Relaxed crystal structures

BiSc2AlTe5 (P63/mmc), relaxed in r2SCAN+rVV10:
{"group": "P6_3/mmc", "cell": {"a": 4.346, "c": 33.858}, "sites": [["Bi", "2a", 0, 0, 0], ["Sc", "4e", 0, 0, 0.117], ["Al", "2c", "1/3", "2/3", 0.25], ["Te", "2b", 0, 0, 0.25], ["Te", "4f", "1/3", "2/3", 0.1617], ["Te", "4f", "1/3", "2/3", 0.5676]]}

BiSc2AlTe5 (P3m1), relaxed in r2SCAN+rVV10:
{"group": "P3m1", "cell": {"a": 4.182, "c": 55.926}, "sites": [["Bi", "1a", 0, 0, 0], ["Bi", "1b", "1/3", "2/3", 0.0321], ["Te", "1c", "2/3", "1/3", 0.0882], ["Sc", "1a", 0, 0, 0.1155], ["Te", "1b", "1/3", "2/3", 0.1488], ["Sc", "1c", "2/3", "1/3", 0.1818], ["Te", "1a", 0, 0, 0.2092], ["Te", "1b", "1/3", "2/3", 0.265], ["Bi", "1c", "2/3", "1/3", 0.2968], ["Te", "1a", 0, 0, 0.3368], ["Sc", "1b", "1/3", "2/3", 0.3692], ["Te", "1c", "2/3", "1/3", 0.3965], ["Te", "1a", 0, 0, 0.4547], ["Al", "1b", "1/3", "2/3", 0.4755], ["Te", "1b", "1/3", "2/3", 0.5211], ["Sc", "1c", "2/3", "1/3", 0.5521], ["Te", "1a", 0, 0, 0.5794], ["Te", "1b", "1/3", "2/3", 0.6377], ["Al", "1c", "2/3", "1/3", 0.6584], ["Te", "1c", "2/3", "1/3", 0.7041], ["Sc", "1a", 0, 0, 0.735], ["Te", "1b", "1/3", "2/3", 0.7623], ["Te", "1c", "2/3", "1/3", 0.8206], ["Al", "1a", 0, 0, 0.8414], ["Te", "1a", 0, 0, 0.887], ["Sc", "1b", "1/3", "2/3", 0.9178], ["Te", "1c", "2/3", "1/3", 0.9454]]}

BiSc2AlTe5 (P3m1), relaxed in r2SCAN+rVV10:
{"group": "P3m1", "cell": {"a": 4.141, "c": 37.924}, "sites": [["Bi", "1a", 0, 0, 0], ["Bi", "1b", "1/3", "2/3", 0.0504], ["Te", "1c", "2/3", "1/3", 0.1196], ["Sc", "1a", 0, 0, 0.1649], ["Te", "1b", "1/3", "2/3", 0.2074], ["Te", "1a", 0, 0, 0.2957], ["Al", "1b", "1/3", "2/3", 0.3268], ["Te", "1b", "1/3", "2/3", 0.3942], ["Sc", "1c", "2/3", "1/3", 0.4402], ["Te", "1a", 0, 0, 0.4811], ["Te", "1b", "1/3", "2/3", 0.5675], ["Al", "1c", "2/3", "1/3", 0.5988], ["Te", "1c", "2/3", "1/3", 0.666], ["Sc", "1a", 0, 0, 0.7123], ["Te", "1b", "1/3", "2/3", 0.7532], ["Te", "1a", 0, 0, 0.8437], ["Sc", "1b", "1/3", "2/3", 0.8858], ["Te", "1c", "2/3", "1/3", 0.9312]]}

BiSc2AlTe5 (P3m1), relaxed in r2SCAN+rVV10:
{"group": "P3m1", "cell": {"a": 4.198, "c": 36.274}, "sites": [["Te", "1a", 0, 0, 0], ["Sc", "1c", "2/3", "1/3", 0.0406], ["Te", "1b", "1/3", "2/3", 0.0923], ["Sc", "1c", "2/3", "1/3", 0.1391], ["Te", "1a", 0, 0, 0.1851], ["Sc", "1c", "2/3", "1/3", 0.231], ["Te", "1b", "1/3", "2/3", 0.2778], ["Sc", "1c", "2/3", "1/3", 0.3294], ["Te", "1a", 0, 0, 0.3701], ["Te", "1b", "1/3", "2/3", 0.4594], ["Bi", "1c", "2/3", "1/3", 0.509], ["Te", "1a", 0, 0, 0.5677], ["Bi", "1b", "1/3", "2/3", 0.6263], ["Te", "1c", "2/3", "1/3", 0.676], ["Te", "1b", "1/3", "2/3", 0.7683], ["Al", "1a", 0, 0, 0.8017], ["Al", "1a", 0, 0, 0.8723], ["Te", "1b", "1/3", "2/3", 0.9057]]}

Sc4Te5 (P63/mmc), no spin, relaxed in r2SCAN+rVV10:
{"group": "P6_3/mmc", "cell": {"a": 4.142, "c": 33.863}, "sites": [["Te", "2c", "1/3", "2/3", 0.25], ["Sc", "4e", 0, 0, 0.1997], ["Te", "4f", "2/3", "1/3", 0.1491], ["Sc", "4e", 0, 0, 0.0932], ["Te", "4f", "1/3", "2/3", 0.0488]]}

BiSc2AlTe5 (P3m1), relaxed in r2SCAN+rVV10:
{"group": "P3m1", "cell": {"a": 4.204, "c": 54.766}, "sites": [["Te", "1a", 0, 0, 0], ["Al", "1b", "1/3", "2/3", 0.0209], ["Te", "1b", "1/3", "2/3", 0.0677], ["Sc", "1c", "2/3", "1/3", 0.0984], ["Bi", "1a", 0, 0, 0.1287], ["Sc", "1b", "1/3", "2/3", 0.1629], ["Te", "1c", "2/3", "1/3", 0.1906], ["Te", "1a", 0, 0, 0.2466], ["Bi", "1b", "1/3", "2/3", 0.2787], ["Te", "1c", "2/3", "1/3", 0.3197], ["Sc", "1a", 0, 0, 0.3525], ["Te", "1b", "1/3", "2/3", 0.3803], ["Te", "1c", "2/3", "1/3", 0.439], ["Al", "1a", 0, 0, 0.46], ["Te", "1a", 0, 0, 0.5067], ["Sc", "1b", "1/3", "2/3", 0.538], ["Te", "1c", "2/3", "1/3", 0.5659], ["Te", "1a", 0, 0, 0.6221], ["Bi", "1b", "1/3", "2/3", 0.6543], ["Te", "1c", "2/3", "1/3", 0.6953], ["Sc", "1a", 0, 0, 0.728], ["Te", "1b", "1/3", "2/3", 0.7558], ["Te", "1c", "2/3", "1/3", 0.8145], ["Al", "1a", 0, 0, 0.8355], ["Te", "1a", 0, 0, 0.8822], ["Sc", "1b", "1/3", "2/3", 0.9135], ["Te", "1c", "2/3", "1/3", 0.9414]]}

BiSc2AlTe5 (Pm), relaxed in r2SCAN+rVV10:
{"group": "Pm", "cell": {"a": 7.202, "b": 4.2, "c": 19.613, "beta": 97.33}, "sites": [["Te", "1a", 0.3333, 0, 0], ["Te", "1b", 0.8228, 0.5, 0.0048], ["Sc", "1a", 0.6883, 0, 0.0852], ["Sc", "1b", 0.1913, 0.5, 0.0789], ["Te", "1a", 0.0644, 0, 0.1684], ["Te", "1b", 0.5472, 0.5, 0.1705], ["Bi", "1a", 0.2048, 0, 0.3142], ["Bi", "1b", 0.5092, 0.5, 0.3151], ["Te", "1a", 0.4798, 0, 0.4766], ["Te", "1b", -0.0185, 0.5, 0.4725], ["Sc", "1a", -0.1524, 0, 0.553], ["Sc", "1b", 0.3379, 0.5, 0.5556], ["Te", "1a", 0.207, 0, 0.6438], ["Te", "1b", 0.7079, 0.5, 0.641], ["Al", "1a", 0.2522, 0, 0.7759], ["Al", "1b", 0.7519, 0.5, 0.7729], ["Te", "1a", 0.6087, 0, 0.8332], ["Te", "1b", 0.1054, 0.5, 0.8343]]}

BiSc2AlTe5 (P21/m), no spin, relaxed in r2SCAN+rVV10:
{"group": "P2_1/m", "cell": {"a": 7.173, "b": 4.205, "c": 39.285, "beta": 94.25}, "sites": [["Te", "2e", 0.9345, 0.25, 0.0422], ["Te", "2e", 0.4346, 0.75, 0.0422], ["Sc", "2e", 0.2857, 0.25, 0.0812], ["Sc", "2e", 0.7856, 0.75, 0.0812], ["Te", "2e", 0.6391, 0.25, 0.1259], ["Te", "2e", 0.139, 0.75, 0.1257], ["Al", "2e", 0.6645, 0.25, 0.1908], ["Al", "2e", 0.1642, 0.75, 0.1906], ["Te", "2e", 0.0118, 0.25, 0.2208], ["Te", "2e", 0.511, 0.75, 0.2207], ["Te", "2e", 0.7123, 0.25, 0.3071], ["Te", "2e", 0.2013, 0.75, 0.3103], ["Sc", "2e", 0.052, 0.25, 0.3493], ["Sc", "2e", 0.5634, 0.75, 0.3461], ["Te", "2e", 0.4177, 0.25, 0.3895], ["Te", "2e", 0.905, 0.75, 0.3934], ["Bi", "2e", 0.521, 0.25, 0.4619], ["Bi", "2e", 0.8289, 0.75, 0.4651]]}

BiSc2AlTe5 (Pm), relaxed in r2SCAN+rVV10:
{"group": "Pm", "cell": {"a": 7.247, "b": 4.182, "c": 55.823, "beta": 87.78}, "sites": [["Bi", "1a", 0, 0, 0], ["Bi", "1b", 0.5008, 0.5, 0], ["Bi", "1a", 0.3244, 0, 0.032], ["Bi", "1b", 0.8239, 0.5, 0.0322], ["Te", "1a", 0.6451, 0, 0.0847], ["Te", "1b", 0.1399, 0.5, 0.0846], ["Sc", "1a", 0.9689, 0, 0.1123], ["Sc", "1b", 0.4647, 0.5, 0.1129], ["Te", "1a", 0.2878, 0, 0.1441], ["Te", "1b", 0.7888, 0.5, 0.1449], ["Sc", "1a", 0.5995, 0, 0.1728], ["Te", "1a", 0.9194, 0, 0.2041], ["Te", "1b", 0.4253, 0.5, 0.2039], ["Sc", "1a", 0.2391, 0, 0.2341], ["Sc", "1b", 0.7522, 0.5, 0.234], ["Te", "1a", 0.5651, 0, 0.2643], ["Te", "1b", 0.0707, 0.5, 0.264], ["Sc", "1b", 0.3896, 0.5, 0.296], ["Te", "1a", 0.1996, 0, 0.3231], ["Te", "1b", 0.7106, 0.5, 0.3234], ["Bi", "1a", 0.5262, 0, 0.3575], ["Bi", "1b", 0.0297, 0.5, 0.3665], ["Te", "1a", 0.8369, 0, 0.3954], ["Te", "1b", 0.3616, 0.5, 0.3943], ["Te", "1a", 0.1651, 0, 0.4533], ["Te", "1b", 0.665, 0.5, 0.4539], ["Al", "1a", 0.4906, 0, 0.4745], ["Al", "1b", -0.0064, 0.5, 0.4744], ["Te", "1a", 0.4782, 0, 0.5202], ["Te", "1b", 0.9789, 0.5, 0.5201], ["Sc", "1a", 0.8027, 0, 0.5512], ["Sc", "1b", 0.3024, 0.5, 0.5512], ["Te", "1a", 0.1275, 0, 0.5786], ["Te", "1b", 0.6278, 0.5, 0.5785], ["Te", "1a", 0.4434, 0, 0.6371], ["Te", "1b", 0.9433, 0.5, 0.6371], ["Al", "1a", 0.7704, 0, 0.658], ["Al", "1b", 0.2704, 0.5, 0.658], ["Te", "1a", 0.7568, 0, 0.7037], ["Te", "1b", 0.2568, 0.5, 0.7037], ["Sc", "1a", 0.0809, 0, 0.7347], ["Sc", "1b", 0.5809, 0.5, 0.7347], ["Te", "1a", 0.4059, 0, 0.7621], ["Te", "1b", 0.906, 0.5, 0.7621], ["Te", "1a", 0.7219, 0, 0.8206], ["Te", "1b", 0.2219, 0.5, 0.8206], ["Al", "1a", 0.0489, 0, 0.8414], ["Al", "1b", 0.549, 0.5, 0.8414], ["Te", "1a", 0.0353, 0, 0.8871], ["Te", "1b", 0.5353, 0.5, 0.8871], ["Sc", "1a", 0.3594, 0, 0.918], ["Sc", "1b", 0.8595, 0.5, 0.918], ["Te", "1a", 0.6845, 0, 0.9456], ["Te", "1b", 0.1845, 0.5, 0.9456]]}

BiSc2AlTe5 (P3m1), relaxed in r2SCAN+rVV10:
{"group": "P3m1", "cell": {"a": 4.191, "c": 111.429}, "sites": [["Bi", "1a", 0, 0, 0], ["Bi", "1b", "1/3", "2/3", 0.0158], ["Bi", "1c", "2/3", "1/3", 0.0409], ["Bi", "1a", 0, 0, 0.0567], ["Te", "1b", "1/3", "2/3", 0.084], ["Sc", "1c", "2/3", "1/3", 0.0978], ["Te", "1a", 0, 0, 0.1143], ["Sc", "1b", "1/3", "2/3", 0.1309], ["Te", "1c", "2/3", "1/3", 0.1445], ["Te", "1a", 0, 0, 0.1727], ["Bi", "1b", "1/3", "2/3", 0.1886], ["Te", "1c", "2/3", "1/3", 0.2086], ["Sc", "1a", 0, 0, 0.2249], ["Te", "1b", "1/3", "2/3", 0.2385], ["Te", "1c", "2/3", "1/3", 0.268], ["Al", "1a", 0, 0, 0.2784], ["Te", "1a", 0, 0, 0.3013], ["Sc", "1b", "1/3", "2/3", 0.3168], ["Te", "1c", "2/3", "1/3", 0.3305], ["Te", "1a", 0, 0, 0.3599], ["Al", "1b", "1/3", "2/3", 0.3703], ["Te", "1b", "1/3", "2/3", 0.3932], ["Sc", "1c", "2/3", "1/3", 0.4087], ["Te", "1a", 0, 0, 0.4224], ["Te", "1b", "1/3", "2/3", 0.4518], ["Al", "1c", "2/3", "1/3", 0.4623], ["Te", "1c", "2/3", "1/3", 0.4851], ["Sc", "1a", 0, 0, 0.5007], ["Te", "1b", "1/3", "2/3", 0.5143], ["Te", "1c", "2/3", "1/3", 0.5435], ["Sc", "1a", 0, 0, 0.5568], ["Te", "1b", "1/3", "2/3", 0.574], ["Sc", "1c", "2/3", "1/3", 0.5905], ["Te", "1a", 0, 0, 0.6042], ["Te", "1b", "1/3", "2/3", 0.6322], ["Bi", "1c", "2/3", "1/3", 0.6481], ["Te", "1a", 0, 0, 0.6682], ["Sc", "1b", "1/3", "2/3", 0.6844], ["Te", "1c", "2/3", "1/3", 0.698], ["Te", "1a", 0, 0, 0.7273], ["Al", "1b", "1/3", "2/3", 0.7376], ["Te", "1b", "1/3", "2/3", 0.7605], ["Sc", "1c", "2/3", "1/3", 0.776], ["Te", "1a", 0, 0, 0.7897], ["Te", "1b", "1/3", "2/3", 0.8189], ["Al", "1c", "2/3", "1/3", 0.8293], ["Te", "1c", "2/3", "1/3", 0.8522], ["Sc", "1a", 0, 0, 0.8676], ["Te", "1b", "1/3", "2/3", 0.8814], ["Te", "1c", "2/3", "1/3", 0.9104], ["Al", "1a", 0, 0, 0.9208], ["Te", "1a", 0, 0, 0.9437], ["Sc", "1b", "1/3", "2/3", 0.9591], ["Te", "1c", "2/3", "1/3", 0.9729]]}

BiAlTe2 (P21/m), no spin, relaxed in r2SCAN+rVV10:
{"group": "P2_1/m", "cell": {"a": 10.825, "b": 4.219, "c": 6.493, "beta": 80.02}, "sites": [["Te", "2e", 0.0472, 0.75, 0.2438], ["Al", "2e", 0.9029, 0.25, 0.1756], ["Te", "2e", 0.6727, 0.25, 0.3456], ["Bi", "2e", 0.4015, 0.75, 0.0647]]}

BiSc2AlTe5 (P21/m), relaxed in r2SCAN+rVV10:
{"group": "P2_1/m", "cell": {"a": 11.119, "b": 4.169, "c": 25.911, "beta": 99.4}, "sites": [["Bi", "2e", 0.053, 0.25, 0.4237], ["Bi", "2e", 0.8134, 0.25, 0.6296], ["Sc", "2e", 0.2763, 0.25, 0.6681], ["Sc", "2e", 0.4726, 0.25, 0.2129], ["Sc", "2e", 0.5913, 0.25, 0.4389], ["Sc", "2e", 0.9126, 0.25, 0.0605], ["Al", "2e", 0.1742, 0.25, 0.8449], ["Al", "2e", 0.6912, 0.25, 0.883], ["Te", "2e", 0.2282, 0.25, 0.5546], ["Te", "2e", 0.2702, 0.25, 0.9433], ["Te", "2e", 0.3389, 0.25, 0.7832], ["Te", "2e", 0.4411, 0.25, 0.0974], ["Te", "2e", 0.5308, 0.25, 0.3279], ["Te", "2e", 0.5923, 0.25, 0.5524], ["Te", "2e", 0.7086, 0.25, 0.7841], ["Te", "2e", 0.9009, 0.25, 0.9457], ["Te", "2e", 0.9011, 0.25, 0.3202], ["Te", "2e", 0.9732, 0.25, 0.1749]]}
